Relaxed structures: Fm-3m NaCl(100) on Pm-3m Mg3NF3(100)

5 cells of NaCl(100) on 4 of Mg3NF3(100), with [031] along [010]; the film is strained by −4.7% and −4.7% in the plane and +2.0% along its normal. The learned potential PET-MAD placed the film on the substrate, for up to three pairs of terminations. DFT then relaxed up to 6 Å on each side of the interface, with the rest of the substrate held and the rest of the film rigid, and the same atoms of each slab alone.

The interface (35 Cl, 60 F, 60 Mg, 20 N and 35 Na atoms), relaxed in r2SCAN+rVV10:
210
Lattice="8.3625 0 0 0 8.3625 0 0 0 53.76" pbc="T T F"
F 4.177 4.178 7.456
F 8.358 4.178 7.456
F 4.177 8.36 7.456
F 8.358 8.36 7.456
N 2.085 2.088 7.705
Mg 4.176 2.087 7.667
N 6.266 2.088 7.705
Mg 8.357 2.087 7.667
Mg 2.086 4.178 7.667
Mg 6.267 4.178 7.667
N 2.085 6.269 7.705
Mg 4.176 6.269 7.667
N 6.266 6.269 7.705
Mg 8.357 6.269 7.667
Mg 2.086 8.359 7.667
Mg 6.267 8.359 7.667
Mg 2.087 2.088 9.797
F 4.178 2.087 9.804
Mg 6.268 2.088 9.797
F 8.359 2.087 9.804
F 2.086 4.179 9.804
F 6.267 4.179 9.804
Mg 2.087 6.269 9.797
F 4.178 6.269 9.804
Mg 6.268 6.269 9.797
F 8.359 6.269 9.804
F 2.086 8.36 9.804
F 6.267 8.36 9.804
F 0 0 11.91
F 4.181 0 11.91
N 2.09 2.09 11.906
Mg 4.18 2.089 11.899
N 6.271 2.09 11.906
Mg 8.361 2.089 11.899
F 0 4.181 11.91
Mg 2.091 4.18 11.898
F 4.181 4.181 11.91
Mg 6.272 4.18 11.898
N 2.09 6.271 11.906
Mg 4.18 6.27 11.899
N 6.271 6.271 11.906
Mg 8.361 6.27 11.899
Mg 2.091 8.361 11.898
Mg 6.272 8.361 11.898
F 2.091 0 14.001
F 6.272 0 14.001
F 0 2.091 14.001
Mg 2.091 2.091 14.001
F 4.181 2.091 14.001
Mg 6.272 2.091 14.001
F 2.091 4.181 14.001
F 6.272 4.181 14.001
F 0 6.272 14.001
Mg 2.091 6.272 14.001
F 4.181 6.272 14.001
Mg 6.272 6.272 14.001
F 0 0 16.091
Mg 2.091 0 16.091
F 4.181 0 16.091
Mg 6.272 0 16.091
Mg 0 2.091 16.091
N 2.091 2.091 16.091
Mg 4.181 2.091 16.091
N 6.272 2.091 16.091
F 0 4.181 16.091
Mg 2.091 4.181 16.091
F 4.181 4.181 16.091
Mg 6.272 4.181 16.091
Mg 0 6.272 16.091
N 2.091 6.272 16.091
Mg 4.181 6.272 16.091
N 6.272 6.272 16.091
F 2.091 0 18.182
F 6.272 0 18.182
F 0 2.091 18.182
Mg 2.091 2.091 18.182
F 4.181 2.091 18.182
Mg 6.272 2.091 18.182
F 2.091 4.181 18.182
F 6.272 4.181 18.182
F 0 6.272 18.182
Mg 2.091 6.272 18.182
F 4.181 6.272 18.182
Mg 6.272 6.272 18.182
F 0 0 20.273
Mg 2.091 0 20.273
F 4.181 0 20.273
Mg 6.272 0 20.273
Mg 0 2.091 20.273
N 2.091 2.091 20.273
Mg 4.181 2.091 20.273
N 6.272 2.091 20.273
F 0 4.181 20.273
Mg 2.091 4.181 20.273
F 4.181 4.181 20.273
Mg 6.272 4.181 20.273
Mg 0 6.272 20.273
N 2.091 6.272 20.273
Mg 4.181 6.272 20.273
N 6.272 6.272 20.273
F 2.099 0.017 22.374
Mg 2.08 2.117 22.372
F 4.164 2.094 22.373
Mg 6.246 2.08 22.372
F 8.346 2.099 22.374
F 2.094 4.199 22.373
F 6.268 4.164 22.373
Mg 6.283 6.246 22.372
F 0.017 6.264 22.374
Mg 2.117 6.283 22.372
F 4.199 6.269 22.373
F 6.263 8.346 22.375
F 0 0.001 24.396
Mg 2.086 0.033 24.462
F 4.182 0.001 24.48
N 2.068 2.134 24.473
Mg 4.148 2.091 24.494
N 6.229 2.068 24.473
Mg 8.331 2.086 24.462
Mg 6.273 4.149 24.493
F 0.001 4.182 24.481
Mg 2.091 4.215 24.493
F 4.182 4.182 24.52
N 6.295 6.229 24.473
Mg 0.033 6.277 24.462
N 2.134 6.296 24.472
Mg 4.215 6.272 24.493
Mg 6.277 8.331 24.462
F 1.969 0.107 26.504
Mg 6.166 1.994 26.548
F 8.257 1.969 26.505
Mg 1.994 2.199 26.548
Mg 6.369 6.166 26.548
F 0.107 6.394 26.505
Mg 2.199 6.369 26.547
F 6.393 8.257 26.506
F 4.084 2.039 26.658
F 6.326 4.084 26.659
F 2.037 4.28 26.653
F 4.28 6.327 26.654
Na 0.003 0.002 27.85
Cl 6.058 1.043 29.119
Cl 1.041 2.316 29.117
Cl 7.332 6.06 29.122
Cl 2.315 7.333 29.12
Na 3.542 1.603 29.299
Na 6.774 3.543 29.294
Na 1.6 4.834 29.314
Na 4.833 6.779 29.308
Cl 4.187 4.19 29.377
Na 5.927 0.876 32.073
Cl 3.395 1.636 32.07
Na 0.874 2.452 32.074
Cl 6.745 3.397 32.069
Na 4.191 4.19 32.096
Cl 1.635 4.984 32.076
Na 7.503 5.929 32.072
Cl 4.982 6.746 32.074
Na 2.45 7.506 32.072
Cl 0.007 0.009 32.159
Na 0.009 0.011 34.924
Cl 5.862 0.847 34.924
Na 3.353 1.683 34.924
Cl 0.845 2.52 34.924
Na 6.699 3.356 34.924
Cl 4.19 4.192 34.924
Na 1.681 5.028 34.924
Cl 7.535 5.865 34.924
Na 5.026 6.701 34.924
Cl 2.517 7.537 34.924
Cl 0.009 0.011 37.755
Na 5.862 0.847 37.755
Cl 3.353 1.683 37.755
Na 0.845 2.52 37.755
Cl 6.699 3.356 37.755
Na 4.19 4.192 37.755
Cl 1.681 5.028 37.755
Na 7.535 5.865 37.755
Cl 5.026 6.701 37.755
Na 2.517 7.537 37.755
Na 0.009 0.011 40.585
Cl 5.862 0.847 40.585
Na 3.353 1.683 40.585
Cl 0.845 2.52 40.585
Na 6.699 3.356 40.585
Cl 4.19 4.192 40.585
Na 1.681 5.028 40.585
Cl 7.535 5.865 40.585
Na 5.026 6.701 40.585
Cl 2.517 7.537 40.585
Cl 0.015 0.013 43.4
Na 5.869 0.85 43.439
Cl 3.36 1.685 43.4
Na 0.852 2.522 43.439
Cl 6.705 3.357 43.4
Na 4.197 4.194 43.439
Cl 1.688 5.03 43.4
Na 7.542 5.867 43.439
Cl 5.033 6.702 43.4
Na 2.524 7.54 43.439
Na 0.015 0.012 46.176
Na 3.36 1.685 46.176
Na 6.705 3.357 46.176
Na 1.688 5.03 46.176
Na 5.033 6.702 46.176
Cl 5.869 0.848 46.306
Cl 0.852 2.521 46.306
Cl 4.197 4.193 46.306
Cl 7.542 5.866 46.306
Cl 2.524 7.538 46.306

The strained slab of Fm-3m NaCl(100) alone (35 Cl and 35 Na atoms), relaxed in r2SCAN+rVV10:
70
Lattice="8.3625 0 0 0 8.3625 0 0 0 30.24" pbc="T T F"
Cl 5.869 0.849 6.572
Cl 0.853 2.522 6.569
Cl 4.198 4.194 6.573
Cl 7.543 5.865 6.572
Cl 2.526 7.539 6.57
Na 0.017 0.013 6.699
Na 3.36 1.69 6.709
Na 6.703 3.355 6.709
Na 1.693 5.033 6.709
Na 5.037 6.699 6.71
Na 5.868 0.847 9.421
Na 0.85 2.521 9.419
Na 4.196 4.194 9.425
Na 7.542 5.866 9.421
Na 2.523 7.539 9.419
Cl 0.014 0.012 9.472
Cl 3.359 1.684 9.474
Cl 6.703 3.357 9.473
Cl 1.686 5.029 9.473
Cl 5.031 6.702 9.474
Na 0.011 0.013 12.289
Cl 5.865 0.849 12.289
Na 3.356 1.685 12.289
Cl 0.847 2.522 12.289
Na 6.701 3.358 12.289
Cl 4.192 4.194 12.289
Na 1.684 5.03 12.289
Cl 7.537 5.867 12.289
Na 5.029 6.703 12.289
Cl 2.52 7.539 12.289
Cl 0.011 0.013 15.119
Na 5.865 0.849 15.119
Cl 3.356 1.685 15.119
Na 0.847 2.522 15.119
Cl 6.701 3.358 15.119
Na 4.192 4.194 15.119
Cl 1.684 5.03 15.119
Na 7.537 5.867 15.119
Cl 5.029 6.703 15.119
Na 2.52 7.539 15.119
Na 0.011 0.013 17.949
Cl 5.865 0.849 17.949
Na 3.356 1.685 17.949
Cl 0.847 2.522 17.949
Na 6.701 3.358 17.949
Cl 4.192 4.194 17.949
Na 1.684 5.03 17.949
Cl 7.537 5.867 17.949
Na 5.029 6.703 17.949
Cl 2.52 7.539 17.949
Cl 0.018 0.015 20.765
Na 5.872 0.852 20.803
Cl 3.363 1.687 20.765
Na 0.854 2.524 20.803
Cl 6.708 3.36 20.765
Na 4.199 4.197 20.803
Cl 1.69 5.032 20.765
Na 7.544 5.869 20.803
Cl 5.035 6.705 20.765
Na 2.527 7.542 20.803
Na 0.018 0.015 23.54
Na 3.363 1.687 23.54
Na 6.708 3.36 23.54
Na 1.69 5.032 23.54
Na 5.035 6.705 23.54
Cl 5.872 0.851 23.671
Cl 0.854 2.523 23.671
Cl 4.199 4.196 23.671
Cl 7.544 5.868 23.671
Cl 2.526 7.54 23.671

The interface (35 Cl, 60 F, 60 Mg, 20 N and 35 Na atoms), relaxed in r2SCAN+rVV10:
210
Lattice="8.3625 0 0 0 8.3625 0 0 0 53.76" pbc="T T F"
F 4.176 2.088 7.389
F 8.357 2.088 7.389
F 2.084 4.179 7.388
F 6.266 4.179 7.388
F 4.176 6.27 7.389
F 8.357 6.27 7.389
F 2.084 8.361 7.388
F 6.266 8.361 7.388
Mg 2.087 2.087 7.458
Mg 6.268 2.087 7.458
Mg 2.087 6.268 7.458
Mg 6.268 6.268 7.458
N 2.087 2.088 9.511
Mg 4.178 2.087 9.485
N 6.268 2.088 9.511
Mg 8.359 2.087 9.485
Mg 2.085 4.179 9.484
F 4.178 4.179 9.523
Mg 6.267 4.179 9.484
F 8.359 4.179 9.523
N 2.087 6.269 9.511
Mg 4.178 6.269 9.485
N 6.268 6.269 9.511
Mg 8.359 6.269 9.485
Mg 2.085 8.36 9.484
F 4.178 8.361 9.523
Mg 6.267 8.36 9.484
F 8.359 8.361 9.523
Mg 2.089 2.089 11.602
F 4.179 2.089 11.603
Mg 6.271 2.089 11.602
F 8.36 2.089 11.603
F 2.087 4.18 11.603
F 6.268 4.18 11.603
Mg 2.089 6.271 11.602
F 4.179 6.271 11.603
Mg 6.271 6.271 11.602
F 8.36 6.271 11.603
F 2.087 8.361 11.603
F 6.268 8.361 11.603
F 0 0 13.698
Mg 2.091 0 13.698
F 4.181 0 13.698
Mg 6.272 0 13.698
Mg 0 2.091 13.698
N 2.091 2.091 13.698
Mg 4.181 2.091 13.698
N 6.272 2.091 13.698
F 0 4.181 13.698
Mg 2.091 4.181 13.698
F 4.181 4.181 13.698
Mg 6.272 4.181 13.698
Mg 0 6.272 13.698
N 2.091 6.272 13.698
Mg 4.181 6.272 13.698
N 6.272 6.272 13.698
F 2.091 0 15.789
F 6.272 0 15.789
F 0 2.091 15.789
Mg 2.091 2.091 15.789
F 4.181 2.091 15.789
Mg 6.272 2.091 15.789
F 2.091 4.181 15.789
F 6.272 4.181 15.789
F 0 6.272 15.789
Mg 2.091 6.272 15.789
F 4.181 6.272 15.789
Mg 6.272 6.272 15.789
F 0 0 17.879
Mg 2.091 0 17.879
F 4.181 0 17.879
Mg 6.272 0 17.879
Mg 0 2.091 17.879
N 2.091 2.091 17.879
Mg 4.181 2.091 17.879
N 6.272 2.091 17.879
F 0 4.181 17.879
Mg 2.091 4.181 17.879
F 4.181 4.181 17.879
Mg 6.272 4.181 17.879
Mg 0 6.272 17.879
N 2.091 6.272 17.879
Mg 4.181 6.272 17.879
N 6.272 6.272 17.879
F 2.091 0 19.97
F 6.272 0 19.97
F 0 2.091 19.97
Mg 2.091 2.091 19.97
F 4.181 2.091 19.97
Mg 6.272 2.091 19.97
F 2.091 4.181 19.97
F 6.272 4.181 19.97
F 0 6.272 19.97
Mg 2.091 6.272 19.97
F 4.181 6.272 19.97
Mg 6.272 6.272 19.97
F 0 0 22.07
Mg 2.091 0.005 22.062
F 4.181 0 22.061
Mg 0.005 2.09 22.075
N 2.099 2.093 22.07
Mg 4.187 2.091 22.062
N 6.274 2.083 22.071
F 0 4.181 22.087
Mg 2.092 4.186 22.076
F 4.181 4.181 22.072
Mg 6.271 4.177 22.078
N 2.089 6.28 22.071
Mg 4.176 6.272 22.063
N 6.264 6.27 22.071
Mg 8.357 6.273 22.077
Mg 6.272 8.357 22.063
F 2.114 0.019 24.191
Mg 6.251 2.027 24.175
F 0.018 2.055 24.152
Mg 2.151 2.068 24.173
F 4.2 2.067 24.194
F 2.126 4.2 24.152
F 6.236 4.163 24.154
Mg 2.114 6.334 24.175
F 4.162 6.295 24.192
Mg 6.209 6.297 24.176
F 8.344 6.307 24.153
F 6.249 8.344 24.19
Mg 0.024 2.105 26.182
F 0 4.181 26.151
Mg 2.075 4.205 26.182
Mg 6.286 4.157 26.184
Mg 8.338 6.257 26.183
N 2.114 2.126 26.277
N 6.308 2.067 26.281
N 6.248 6.237 26.282
N 2.055 6.296 26.28
Mg 2.065 0.031 26.433
Mg 4.211 2.116 26.425
F 4.18 4.181 26.449
Mg 4.15 6.247 26.437
Mg 6.299 8.332 26.446
F 0.001 0 26.453
F 4.181 0.002 26.882
Na 7.436 1.76 29.349
Cl 0.006 4.196 29.311
Na 0.937 6.633 29.345
Na 4.184 0.017 29.419
Cl 1.631 0.753 29.375
Cl 4.925 2.569 29.377
Na 2.444 3.266 29.359
Na 5.931 5.126 29.353
Cl 3.45 5.825 29.37
Cl 6.736 7.641 29.363
Cl 4.183 0.015 32.217
Na 1.661 0.836 32.202
Cl 7.519 1.705 32.197
Na 5.005 2.538 32.198
Cl 2.494 3.35 32.2
Na 0.002 4.196 32.202
Cl 5.873 5.043 32.199
Na 3.361 5.855 32.2
Cl 0.847 6.687 32.195
Na 6.705 7.557 32.199
Na 4.182 0.015 35.037
Cl 1.673 0.851 35.037
Na 7.527 1.688 35.037
Cl 5.018 2.524 35.037
Na 2.509 3.36 35.037
Cl 0 4.196 35.037
Na 5.854 5.033 35.037
Cl 3.345 5.869 35.037
Na 0.837 6.705 35.037
Cl 6.69 7.541 35.037
Cl 4.182 0.015 37.868
Na 1.673 0.851 37.868
Cl 7.527 1.688 37.868
Na 5.018 2.524 37.868
Cl 2.509 3.36 37.868
Na 0 4.196 37.868
Cl 5.854 5.033 37.868
Na 3.345 5.869 37.868
Cl 0.837 6.705 37.868
Na 6.69 7.541 37.868
Na 4.182 0.015 40.698
Cl 1.673 0.851 40.698
Na 7.527 1.688 40.698
Cl 5.018 2.524 40.698
Na 2.509 3.36 40.698
Cl 0 4.196 40.698
Na 5.854 5.033 40.698
Cl 3.345 5.869 40.698
Na 0.837 6.705 40.698
Cl 6.69 7.541 40.698
Cl 4.188 0.017 43.513
Cl 7.533 1.689 43.513
Cl 2.516 3.362 43.513
Cl 5.861 5.034 43.513
Cl 0.843 6.707 43.513
Na 1.68 0.854 43.552
Na 5.025 2.526 43.552
Na 0.007 4.199 43.552
Na 3.353 5.871 43.552
Na 6.697 7.544 43.552
Na 4.188 0.017 46.289
Na 7.533 1.689 46.289
Na 2.516 3.362 46.289
Na 5.861 5.034 46.289
Na 0.843 6.707 46.289
Cl 1.68 0.853 46.419
Cl 5.025 2.525 46.419
Cl 0.007 4.198 46.419
Cl 3.352 5.87 46.419
Cl 6.697 7.543 46.419
